Relaxed structures from a DFT study of an O vacancy in amorphous InGaZnO4 (cooled at 3 K/ps)

They can include metastable forms and reference structures, such as a clean host or a free molecule. Learned potentials proposed many of the starting structures, and made any amorphous part.

A periodic cell (Ga24In24O95Zn24, charge +2), relaxed in HSE06:
167
Lattice="12.8569 0 0 0 12.8569 0 0 0 12.8569" pbc="T T T"
Ga 2.173 1.14 0.149
Ga 9.574 7.306 0.088
O 9.679 9.098 0.11
O 3.686 0.138 0.177
In 8.069 3.004 0.237
O 3.561 7.629 0.242
Zn 2.562 11.233 0.218
Ga 2.707 6.05 0.402
O 0.994 12.527 0.385
Zn 10.238 12.849 0.534
O 6.684 9.312 0.673
O 6.451 4.516 0.807
In 5.508 0.785 0.918
O 10.937 6.394 0.94
Zn 12.742 7.019 0.883
O 7.994 6.85 1.01
Zn 4.425 9.173 1.036
Zn 0.401 3.594 1.238
Ga 4.677 4.155 1.175
O 0.086 8.945 1.154
Zn 7.412 11.111 1.211
O 1.139 5.501 1.388
In 10.887 10.07 1.418
O 7.256 1.685 1.639
O 1.515 1.957 1.746
O 9.376 4 1.705
O 9.239 11.596 1.727
O 4.416 2.457 1.828
O 2.95 10.314 1.976
O 11.285 0.674 2.085
O 3.737 5.471 2.071
O 5.962 11.989 2.117
Ga 6.945 8.144 2.165
Zn 10.462 2.416 2.319
In 0.365 0.097 2.418
In 7.798 5.227 2.447
Ga 10.852 5.28 2.448
O 11.887 3.743 2.709
O 5.172 8.871 2.802
In 1.342 9.288 2.816
Ga 1.409 5.801 3.173
O 6.425 6.607 3.2
O 8.21 8.962 3.228
In 4.495 11.111 3.176
In 2.994 2.001 3.314
In 4.335 7.028 3.311
Ga 7.38 2.11 3.383
O 2.231 7.46 3.364
O 11.041 9.473 3.4
O 0.565 11.116 3.435
Zn 9.609 12.585 3.402
O 9.565 6.041 3.572
O 12.45 6.178 3.602
O 9.176 1.712 3.73
O 3.418 12.808 3.786
O 7.096 3.863 3.879
Zn 9.864 8.012 3.856
O 1.73 4.192 4.033
O 0.911 0.882 4.427
O 6.409 1.18 4.616
Ga 7.721 9.989 4.631
Zn 12.711 3.937 4.665
O 5.907 10.681 4.782
O 8.433 11.684 4.807
O 11.07 12.451 4.797
Zn 6.215 5.212 4.997
In 12.03 10.525 4.954
O 3.801 2.63 5.091
O 4.33 5.869 5.075
O 0.503 8.821 5.33
Ga 12.224 0.855 5.428
Zn 9.558 2.525 5.39
In 2.257 12.356 5.442
Zn 3.044 4.364 5.454
O 3.156 10.339 5.519
O 11.633 2.585 5.576
Zn 9.482 5.827 5.589
In 12.503 6.982 5.559
Ga 5.444 2.245 5.764
O 10.513 7.513 5.753
In 6.675 12.333 5.915
O 7.581 6.143 6.146
O 5.306 8.198 6.155
O 8.106 9.057 6.16
Ga 4.832 9.937 6.175
O 0.059 5.139 6.302
Zn 9.711 12.132 6.412
O 9.517 4.094 6.483
Ga 1.784 9.522 6.532
O 0.733 11.168 6.51
O 5.884 3.846 6.576
Ga 4.126 6.712 6.732
O 10.982 10.64 6.847
Ga 6.944 7.719 6.919
O 2.657 7.809 6.938
O 9.507 1.291 7
Zn 9.922 8.977 7.04
O 5.87 1.03 7.117
O 2.821 0.413 7.186
O 12.265 0.531 7.284
O 3.06 4.993 7.332
O 5.456 11.068 7.433
O 8.062 11.907 7.53
In 7.735 4.484 7.552
In 11.15 2.482 7.725
O 5.514 6.361 7.944
Ga 12.338 11.595 8.015
Zn 1.293 1.101 8.096
Zn 4.59 3.879 8.098
In 1.07 4.889 8.104
In 7.856 1 8.341
O 0.323 2.822 8.442
In 4.433 0.402 8.55
O 1.915 9.662 8.51
O 0.619 6.913 8.65
O 7.372 8.337 8.612
O 7.411 2.927 8.842
Ga 2.173 7.835 8.75
O 10.237 8.301 8.825
In 7.053 10.561 8.84
O 8.709 5.637 8.947
O 3.821 2.368 9.073
O 0.951 12.357 9.261
Ga 8.762 7.382 9.387
Zn 11.808 7.409 9.557
O 11.549 11.188 9.637
O 6.277 12.734 9.593
O 10.593 2.933 9.712
Ga 5.141 6.423 9.732
Ga 2.163 11.044 9.707
O 3.528 7.384 9.864
O 5.063 4.578 10.005
O 3.729 11.917 10.018
O 8.779 0.574 10.229
O 1.475 4.538 10.169
Zn 9.794 4.697 10.296
O 11.521 5.626 10.328
O 5.756 9.842 10.364
Zn 6.685 3.507 10.502
O 8.421 10.249 10.479
In 0.147 2.711 10.614
In 3.29 3.508 10.742
Ga 10.174 1.546 10.881
In 10.392 9.932 10.864
Ga 7.164 0.455 11.113
O 11.923 1.027 11.063
O 11.835 8.509 11.145
O 5.944 7.125 11.236
Ga 5.034 11.314 11.219
Ga 0.193 5.446 11.302
O 8.689 7.306 11.267
In 12.719 12.01 11.267
O 1.971 2.017 11.444
Zn 4.135 8.398 11.393
O 1.428 10.52 11.361
O 8.206 4.384 11.504
In 7.241 8.921 11.572
O 6.502 2.022 11.834
Zn 0.629 8.854 11.985
O 1.116 6.827 12.091
O 12.667 3.913 12.292
Zn 7.075 5.874 12.25
O 4.024 10.181 12.268
O 6.411 12.112 12.285
O 11.181 11.322 12.538
O 9.613 1.651 12.624
O 3.531 4.5 12.551

A periodic cell (Ga24In24O95Zn24, charge +2), relaxed in r2SCAN:
167
Lattice="12.8569 0 0 0 12.8569 0 0 0 12.8569" pbc="T T T"
Ga 9.629 7.281 0.043
Ga 2.58 6.126 0.053
O 9.626 9.088 0.113
O 3.668 0.084 0.165
Ga 2.163 1.109 0.153
In 8.041 3 0.25
O 3.684 7.527 0.218
Zn 2.489 11.165 0.253
O 0.973 12.493 0.395
Zn 10.202 12.838 0.521
O 6.661 9.319 0.675
O 6.409 4.53 0.834
In 5.469 0.793 0.935
O 10.971 6.342 0.873
O 8.02 6.837 0.986
Zn 4.376 9.113 1.067
Zn 0.375 3.59 1.206
Ga 4.625 4.185 1.206
O 0.11 8.932 1.234
Zn 7.38 11.122 1.208
O 1.233 5.492 1.285
Zn 12.725 7.021 1.415
In 10.832 10.069 1.432
O 7.235 1.681 1.651
O 1.471 1.953 1.721
O 9.374 3.986 1.708
O 9.204 11.599 1.726
O 4.348 2.46 1.804
O 2.919 10.252 2.008
O 11.249 0.646 2.086
Ga 6.991 8.15 2.13
O 5.968 12.011 2.155
Zn 10.452 2.401 2.3
In 0.349 0.104 2.429
Ga 10.845 5.267 2.431
O 3.798 5.375 2.357
In 7.797 5.228 2.462
O 11.894 3.714 2.706
O 5.206 8.92 2.813
Ga 1.985 5.592 2.953
In 1.35 9.258 2.967
O 6.479 6.655 3.224
O 8.263 8.985 3.179
In 4.485 11.1 3.177
In 2.936 2.03 3.341
O 12.416 6.273 3.305
Ga 7.37 2.096 3.397
O 2.297 7.377 3.423
O 11.056 9.463 3.413
Zn 9.61 12.59 3.396
In 4.434 7.104 3.459
O 0.639 11.176 3.538
O 9.556 6.021 3.584
O 9.17 1.706 3.732
O 3.398 12.813 3.755
O 7.1 3.852 3.902
Zn 9.864 7.992 3.863
O 1.794 4.054 3.967
O 0.908 0.949 4.428
O 6.39 1.165 4.622
Zn 12.759 3.878 4.574
Ga 7.741 9.979 4.602
O 5.922 10.66 4.798
O 8.452 11.675 4.797
O 11.067 12.465 4.797
Zn 6.208 5.146 5.037
In 12.019 10.534 4.969
O 3.779 2.597 5.149
O 4.34 5.812 5.134
O 0.581 8.829 5.188
In 12.585 6.947 5.284
Ga 12.217 0.876 5.432
Zn 9.551 2.539 5.375
In 2.205 12.313 5.387
Zn 3.016 4.323 5.507
O 3.154 10.296 5.485
O 11.623 2.606 5.556
Zn 9.52 5.813 5.61
O 10.595 7.48 5.721
Ga 5.424 2.208 5.791
In 6.682 12.319 5.906
O 0.194 5.141 6.133
O 7.599 6.108 6.136
O 5.3 8.163 6.108
O 8.143 8.992 6.099
Ga 4.827 9.914 6.174
Zn 9.707 12.128 6.418
O 9.548 4.076 6.526
Ga 1.794 9.486 6.537
O 0.722 11.107 6.539
O 5.878 3.809 6.612
Ga 4.119 6.676 6.774
O 10.964 10.629 6.848
Ga 6.952 7.696 6.89
O 9.485 1.277 6.984
O 2.651 7.783 6.961
Zn 9.946 8.939 7
O 5.864 0.998 7.142
O 2.792 0.351 7.159
O 12.265 0.522 7.284
O 3.058 4.972 7.372
O 5.398 11.049 7.462
O 8.05 11.87 7.526
In 7.724 4.464 7.571
In 11.11 2.51 7.714
O 5.542 6.35 7.949
Ga 12.337 11.586 8.026
Zn 1.296 1.095 8.087
Zn 4.563 3.8 8.107
In 1.029 4.89 8.077
In 7.842 0.973 8.349
O 0.306 2.83 8.399
In 4.4 0.312 8.536
O 1.905 9.629 8.531
O 0.589 6.901 8.637
O 7.361 8.35 8.583
Ga 2.157 7.802 8.79
O 10.228 8.319 8.805
O 7.427 2.908 8.88
O 8.691 5.636 8.949
In 7.008 10.552 8.866
O 3.763 2.305 9.064
O 0.951 12.344 9.274
Ga 8.753 7.388 9.364
Zn 11.794 7.421 9.536
O 11.524 11.195 9.637
O 6.263 12.689 9.61
O 10.588 2.94 9.732
Ga 5.149 6.383 9.735
Ga 2.132 10.998 9.75
O 3.53 7.34 9.89
O 5.035 4.532 9.996
O 3.7 11.877 10.058
O 8.771 0.549 10.246
O 1.42 4.531 10.187
Zn 9.75 4.694 10.314
O 11.458 5.635 10.293
O 5.713 9.806 10.426
Zn 6.654 3.483 10.52
O 8.388 10.28 10.491
In 0.107 2.73 10.6
In 3.252 3.482 10.741
Ga 10.158 1.542 10.892
In 10.365 9.93 10.852
Ga 7.151 0.424 11.13
O 11.909 1.026 11.081
O 5.977 7.096 11.215
O 8.715 7.303 11.239
O 11.774 8.473 11.162
Ga 0.084 5.472 11.33
Ga 4.992 11.3 11.288
In 12.707 12.002 11.282
Zn 4.218 8.422 11.363
O 1.372 10.458 11.393
O 1.932 2.011 11.463
O 8.174 4.379 11.511
In 7.274 8.906 11.601
O 6.473 1.999 11.844
O 1.135 6.853 11.931
Zn 0.536 8.791 12.08
O 12.579 3.925 12.298
Zn 7.054 5.863 12.275
O 3.978 10.152 12.32
O 6.4 12.091 12.32
O 11.15 11.311 12.542
O 9.599 1.653 12.641
O 3.518 4.541 12.555

A periodic cell (Ga24In24O95Zn24, charge +2), relaxed in HSE06:
167
Lattice="12.8569 0 0 0 12.8569 0 0 0 12.8569" pbc="T T T"
Ga 2.572 6.125 0.063
Ga 9.615 7.278 0.051
O 9.672 9.079 0.114
O 3.664 0.103 0.178
Ga 2.159 1.12 0.163
In 8.043 2.996 0.249
O 3.677 7.521 0.23
Zn 2.506 11.19 0.241
O 0.972 12.512 0.395
Zn 10.223 12.848 0.538
O 6.687 9.321 0.661
O 6.402 4.529 0.829
In 5.472 0.8 0.919
O 10.955 6.335 0.875
O 8.012 6.838 0.983
Zn 4.354 9.12 1.065
Zn 0.372 3.599 1.225
Ga 4.624 4.185 1.204
O 0.121 8.913 1.235
Zn 7.38 11.129 1.203
O 1.237 5.494 1.304
Zn 12.708 7.009 1.435
In 10.834 10.077 1.437
O 7.219 1.697 1.652
O 1.48 1.948 1.744
O 9.352 3.983 1.712
O 9.212 11.603 1.73
O 4.346 2.46 1.794
O 2.928 10.275 2.012
O 11.266 0.659 2.097
Ga 6.984 8.158 2.122
O 5.954 12.02 2.131
Zn 10.449 2.406 2.321
In 0.352 0.097 2.427
Ga 10.819 5.269 2.43
O 3.806 5.375 2.359
In 7.776 5.227 2.452
O 11.878 3.729 2.714
O 5.201 8.918 2.797
In 1.361 9.262 2.941
Ga 2.006 5.593 2.958
O 6.47 6.66 3.199
O 8.24 8.988 3.187
In 4.494 11.116 3.169
In 2.961 2.009 3.332
O 12.38 6.286 3.314
Ga 7.367 2.102 3.398
In 4.439 7.103 3.443
O 2.306 7.387 3.403
O 11.037 9.475 3.406
Zn 9.6 12.585 3.411
O 0.59 11.144 3.475
O 9.527 6.02 3.57
O 9.164 1.708 3.737
O 3.405 12.804 3.784
O 7.075 3.857 3.881
Zn 9.851 7.994 3.851
O 1.791 4.071 3.978
O 0.91 0.897 4.441
O 6.419 1.166 4.644
Zn 12.753 3.897 4.589
Ga 7.727 9.977 4.609
O 5.913 10.67 4.788
O 8.438 11.668 4.815
O 11.064 12.456 4.808
Zn 6.204 5.139 5.047
In 12.028 10.533 4.952
O 3.797 2.59 5.126
O 4.339 5.828 5.126
O 0.578 8.828 5.193
In 12.57 6.956 5.277
Ga 12.22 0.859 5.437
Zn 9.566 2.515 5.393
In 2.239 12.332 5.431
Zn 3.038 4.316 5.495
O 3.157 10.315 5.519
O 11.639 2.59 5.577
Zn 9.498 5.814 5.592
O 10.587 7.474 5.7
Ga 5.431 2.2 5.795
In 6.679 12.309 5.927
O 0.172 5.166 6.146
O 5.3 8.165 6.106
O 8.133 8.991 6.1
O 7.583 6.106 6.15
Ga 4.834 9.912 6.169
Zn 9.708 12.109 6.423
O 9.529 4.079 6.503
Ga 1.79 9.492 6.535
O 0.728 11.117 6.525
O 5.88 3.801 6.612
Ga 4.111 6.685 6.763
O 10.983 10.615 6.837
Ga 6.944 7.697 6.891
O 9.498 1.274 7.006
O 2.653 7.794 6.965
Zn 9.952 8.925 6.988
O 5.852 0.985 7.141
O 2.805 0.376 7.188
O 12.266 0.511 7.289
O 3.046 4.965 7.358
O 5.446 11.024 7.448
O 8.056 11.88 7.539
In 7.738 4.451 7.564
In 11.13 2.47 7.729
O 5.512 6.357 7.948
Ga 12.335 11.574 8.024
Zn 1.281 1.081 8.101
Zn 4.568 3.83 8.117
In 1.031 4.888 8.07
In 7.848 0.971 8.354
O 0.303 2.828 8.415
O 1.892 9.629 8.531
In 4.406 0.355 8.568
O 7.36 8.341 8.579
O 0.608 6.88 8.657
Ga 2.156 7.807 8.787
O 10.222 8.272 8.777
O 7.409 2.899 8.86
In 7.025 10.541 8.86
O 8.657 5.624 8.964
O 3.794 2.327 9.094
O 0.946 12.329 9.274
Ga 8.747 7.378 9.364
Zn 11.792 7.41 9.529
O 11.518 11.2 9.637
O 6.264 12.703 9.602
O 10.577 2.926 9.719
Ga 5.141 6.394 9.733
Ga 2.133 10.997 9.75
O 3.529 7.356 9.886
O 5.034 4.55 10.011
O 3.709 11.868 10.04
O 8.764 0.559 10.248
O 1.422 4.519 10.177
Zn 9.751 4.686 10.304
O 11.458 5.633 10.313
O 5.739 9.813 10.414
Zn 6.661 3.484 10.511
O 8.408 10.249 10.478
In 0.127 2.721 10.612
In 3.252 3.501 10.747
Ga 10.162 1.539 10.89
In 10.376 9.935 10.864
Ga 7.144 0.434 11.122
O 11.916 1.025 11.063
O 11.802 8.509 11.117
O 5.974 7.104 11.211
O 8.713 7.314 11.241
Ga 0.094 5.461 11.322
Ga 5.003 11.29 11.268
In 12.702 11.998 11.276
Zn 4.217 8.406 11.376
O 1.374 10.477 11.395
O 1.947 2.025 11.474
O 8.171 4.369 11.518
In 7.271 8.903 11.587
O 6.478 2.001 11.846
O 1.132 6.839 11.939
Zn 0.534 8.79 12.086
O 12.609 3.916 12.295
Zn 7.055 5.863 12.271
O 3.987 10.15 12.304
O 6.39 12.101 12.301
O 11.161 11.313 12.55
O 9.598 1.65 12.633
O 3.511 4.546 12.56

A periodic cell (Ga24In24O95Zn24, charge +2), relaxed in r2SCAN:
167
Lattice="12.8569 0 0 0 12.8569 0 0 0 12.8569" pbc="T T T"
Ga 2.184 1.1 0.211
In 8.02 3.022 0.222
O 3.667 0.036 0.275
Zn 2.465 11.187 0.287
O 0.937 12.534 0.377
Zn 10.167 12.835 0.526
O 7.041 9.365 0.608
O 6.334 4.577 0.726
In 5.486 0.844 0.916
O 11.011 6.204 0.928
O 8.106 6.799 0.905
Zn 3.876 8.761 0.94
Ga 4.52 4.282 0.992
O 0.863 5.446 1.249
Zn 7.418 11.168 1.196
O 0.101 8.848 1.253
In 10.901 9.988 1.317
Zn 0.28 3.513 1.388
O 4.23 2.526 1.582
O 7.226 1.745 1.659
O 9.313 3.967 1.733
O 9.268 11.515 1.709
O 1.433 1.935 1.754
Zn 12.627 7.08 1.852
Ga 6.99 8.169 2.024
O 2.834 10.206 1.991
O 11.18 0.653 2.093
O 6.02 12.062 2.14
Zn 10.361 2.373 2.34
O 3.853 5.42 2.255
In 0.288 0.126 2.415
In 7.69 5.236 2.395
O 5.096 8.836 2.441
Ga 10.741 5.197 2.572
Ga 2.053 5.563 2.631
O 11.785 3.651 2.873
In 1.299 9.258 3.008
In 4.504 11.049 2.989
O 6.444 6.711 3.14
O 2.274 7.348 3.228
O 8.189 8.947 3.199
In 2.973 2.049 3.276
O 10.966 9.374 3.318
O 0.342 11.1 3.261
Ga 7.367 2.141 3.42
Zn 9.608 12.555 3.4
O 12.113 6.269 3.508
In 4.421 7.119 3.463
O 9.389 6.03 3.57
O 3.413 12.787 3.656
O 9.133 1.679 3.797
O 6.965 3.888 3.84
O 1.798 4.094 3.802
Zn 9.809 7.948 3.85
O 0.904 0.892 4.409
O 6.319 1.173 4.56
Zn 12.809 3.824 4.637
Ga 7.713 9.936 4.626
O 5.862 10.62 4.718
O 8.432 11.636 4.774
In 11.905 10.511 4.859
O 11.02 12.47 4.86
O 0.476 8.754 5.018
O 3.753 2.634 5.104
Zn 6.138 5.139 5.062
O 4.286 5.868 5.144
Zn 9.694 2.471 5.432
Zn 2.925 4.385 5.409
O 3.069 10.239 5.432
In 2.296 12.341 5.354
Ga 12.302 0.752 5.539
In 12.524 6.869 5.466
Zn 9.382 5.85 5.566
O 11.733 2.522 5.703
Ga 5.391 2.211 5.768
O 10.532 7.448 5.824
In 6.667 12.322 5.818
O 5.228 8.192 6.077
O 8.117 8.982 6.145
Ga 4.746 9.939 6.125
O 0.378 5.077 6.164
O 7.472 6.136 6.178
O 0.676 11.219 6.194
O 9.452 4.106 6.351
Ga 1.592 9.463 6.381
Zn 9.751 12.073 6.468
O 5.882 3.798 6.61
Ga 4.007 6.724 6.811
O 10.98 10.514 6.848
Ga 6.854 7.729 6.931
O 2.523 7.812 7.014
O 5.896 1.003 7.1
O 9.585 1.251 7.066
Zn 9.968 8.869 7.111
O 2.829 0.297 7.169
O 3.097 4.929 7.321
O 12.344 0.391 7.39
O 5.361 11.098 7.39
In 7.763 4.447 7.524
O 8.047 11.874 7.467
In 11.298 2.267 7.863
O 5.4 6.545 8.039
O 0.694 9.428 8.027
Ga 12.54 11.11 8.037
Zn 4.549 3.757 8.06
Zn 1.303 0.893 8.178
In 1.177 4.816 8.181
In 7.872 0.98 8.311
In 4.448 0.224 8.51
O 0.438 2.768 8.54
O 7.405 8.41 8.585
O 0.402 6.719 8.688
O 8.842 5.68 8.821
Ga 1.807 7.974 8.765
In 6.978 10.617 8.82
O 7.576 2.932 8.885
O 3.853 2.218 9.022
O 10.328 8.305 9.134
O 1.043 12.068 9.266
Ga 8.718 7.388 9.387
O 2.896 9.26 9.534
O 6.346 12.724 9.55
O 11.588 11.036 9.683
O 10.679 3.058 9.787
Ga 4.916 6.299 9.787
Zn 11.752 7.064 9.767
O 5.094 4.453 9.918
O 3.096 6.728 9.954
Ga 2.27 10.893 9.972
O 8.844 0.592 10.224
O 3.696 12.056 10.235
O 1.615 4.496 10.317
Zn 9.594 4.625 10.276
O 5.609 9.93 10.33
Zn 6.657 3.43 10.475
O 8.275 10.349 10.519
In 0.197 2.856 10.728
In 3.376 3.291 10.721
In 10.247 9.999 10.789
O 11.984 1.041 10.917
Ga 10.231 1.589 10.903
Zn 3.963 8.603 11.03
Ga 7.219 0.41 11.098
O 10.763 6.041 11.163
O 8.362 7.324 11.2
O 5.643 7.158 11.265
In 12.709 11.991 11.276
Ga 4.972 11.358 11.391
O 1.966 1.97 11.514
O 8.083 4.407 11.493
In 7.022 8.928 11.483
Ga 2.307 6.047 11.574
O 0.509 6.803 11.64
O 1.292 10.403 11.564
O 6.487 1.974 11.815
Zn 6.948 5.937 12.209
O 3.463 4.672 12.327
O 6.427 12.136 12.317
Ga 12.168 5.571 12.374
Zn 1.067 8.609 12.389
O 4.03 10.143 12.4
O 12.321 3.761 12.461
O 10.352 8.752 12.548
O 11.08 11.331 12.483
O 9.599 1.665 12.628
Ga 9.642 7.055 12.614
O 2.846 7.686 12.55

A periodic cell (Ga24In24O95Zn24, charge +2), relaxed in HSE06:
167
Lattice="12.8569 0 0 0 12.8569 0 0 0 12.8569" pbc="T T T"
Ga 2.174 1.115 0.226
In 8.025 3.014 0.22
O 3.66 0.066 0.288
Zn 2.478 11.215 0.3
O 0.932 12.554 0.391
Zn 10.185 12.846 0.545
O 7.031 9.358 0.6
O 6.333 4.575 0.724
In 5.487 0.845 0.911
O 11.015 6.186 0.885
O 8.114 6.801 0.891
Zn 3.893 8.8 0.943
Ga 4.522 4.279 0.997
Zn 7.414 11.166 1.191
O 0.891 5.423 1.287
O 0.107 8.847 1.26
In 10.899 9.995 1.313
Zn 0.28 3.524 1.396
O 4.239 2.525 1.593
O 7.213 1.754 1.657
O 9.304 3.966 1.726
O 9.268 11.521 1.707
O 1.442 1.936 1.781
Zn 12.657 7.048 1.792
Ga 6.99 8.174 2.023
O 2.844 10.223 2.009
O 11.197 0.668 2.103
O 6 12.058 2.12
O 3.856 5.403 2.271
In 0.29 0.124 2.428
Zn 10.368 2.386 2.371
In 7.687 5.236 2.379
Ga 10.735 5.214 2.55
O 5.097 8.836 2.457
Ga 2.065 5.556 2.665
O 11.777 3.679 2.883
In 1.303 9.257 2.995
In 4.507 11.062 3.004
O 6.439 6.708 3.103
O 2.288 7.354 3.221
O 8.174 8.95 3.205
In 2.998 2.027 3.273
O 10.95 9.417 3.309
O 0.352 11.095 3.257
Ga 7.37 2.148 3.416
In 4.427 7.109 3.443
Zn 9.598 12.55 3.41
O 9.379 6.04 3.539
O 12.079 6.319 3.472
O 3.418 12.781 3.688
O 9.131 1.683 3.799
O 6.962 3.894 3.822
O 1.796 4.104 3.843
Zn 9.819 7.959 3.826
O 0.898 0.861 4.423
O 6.356 1.174 4.579
Ga 7.701 9.935 4.63
Zn 12.804 3.828 4.663
O 5.856 10.63 4.724
O 8.42 11.631 4.79
In 11.921 10.518 4.851
O 11.018 12.461 4.865
O 0.481 8.75 5.004
O 3.781 2.622 5.082
Zn 6.142 5.131 5.063
O 4.297 5.887 5.141
Zn 2.973 4.372 5.402
In 12.499 6.878 5.421
In 2.296 12.336 5.375
Ga 12.297 0.738 5.547
Zn 9.7 2.456 5.452
Zn 9.353 5.859 5.533
O 3.07 10.248 5.467
O 11.736 2.507 5.723
Ga 5.408 2.202 5.769
O 10.522 7.45 5.794
In 6.672 12.317 5.836
O 5.222 8.203 6.1
O 8.102 8.984 6.145
Ga 4.749 9.946 6.136
O 0.306 5.11 6.185
O 7.456 6.14 6.184
O 0.677 11.209 6.195
O 9.409 4.114 6.309
Ga 1.588 9.452 6.376
Zn 9.751 12.061 6.475
O 5.88 3.79 6.608
Ga 4.004 6.731 6.81
O 10.991 10.508 6.84
Ga 6.844 7.732 6.93
O 2.525 7.813 7.026
O 5.894 0.993 7.1
O 9.593 1.249 7.087
Zn 9.958 8.87 7.086
O 2.834 0.297 7.179
O 3.078 4.923 7.31
O 12.343 0.377 7.393
O 5.381 11.095 7.392
In 7.765 4.443 7.513
O 8.046 11.88 7.482
In 11.312 2.232 7.879
O 5.38 6.532 8.041
O 0.682 9.406 8.012
Ga 12.538 11.076 8.044
Zn 4.548 3.772 8.066
Zn 1.295 0.865 8.181
In 1.166 4.814 8.171
In 7.877 0.978 8.318
In 4.452 0.243 8.517
O 0.429 2.766 8.544
O 7.382 8.41 8.581
O 0.419 6.706 8.728
O 8.818 5.679 8.819
Ga 1.802 7.973 8.768
In 6.976 10.617 8.823
O 7.559 2.927 8.861
O 3.873 2.224 9.039
O 10.293 8.305 9.096
O 1.032 12.045 9.272
Ga 8.692 7.389 9.376
O 6.346 12.726 9.549
O 2.864 9.259 9.557
Zn 11.7 7.066 9.677
O 11.6 10.996 9.703
O 10.663 3.038 9.774
Ga 4.916 6.294 9.791
O 5.093 4.454 9.93
O 3.107 6.733 9.979
Ga 2.27 10.899 9.995
O 8.839 0.595 10.225
O 3.706 12.05 10.222
O 1.618 4.483 10.295
Zn 9.586 4.62 10.262
O 5.62 9.925 10.334
Zn 6.664 3.425 10.466
O 8.276 10.327 10.511
In 0.215 2.843 10.726
In 3.368 3.305 10.714
In 10.236 10.004 10.799
O 11.989 1.035 10.908
Ga 10.234 1.584 10.901
Zn 3.96 8.603 11.032
Ga 7.214 0.418 11.093
O 10.775 6.048 11.116
O 8.376 7.336 11.192
O 5.663 7.154 11.255
In 12.7 11.983 11.282
Ga 4.981 11.355 11.376
O 1.975 1.989 11.531
O 8.087 4.395 11.495
In 7.023 8.919 11.481
Ga 2.327 6.055 11.597
O 1.295 10.427 11.586
O 0.548 6.781 11.698
O 6.498 1.976 11.816
Zn 6.957 5.931 12.212
O 3.467 4.668 12.329
Ga 12.156 5.561 12.317
O 6.42 12.145 12.304
O 12.343 3.763 12.443
Zn 1.088 8.614 12.4
O 4.029 10.163 12.391
O 10.351 8.763 12.549
O 11.081 11.332 12.49
O 9.598 1.661 12.618
Ga 9.645 7.064 12.606
O 2.87 7.7 12.563
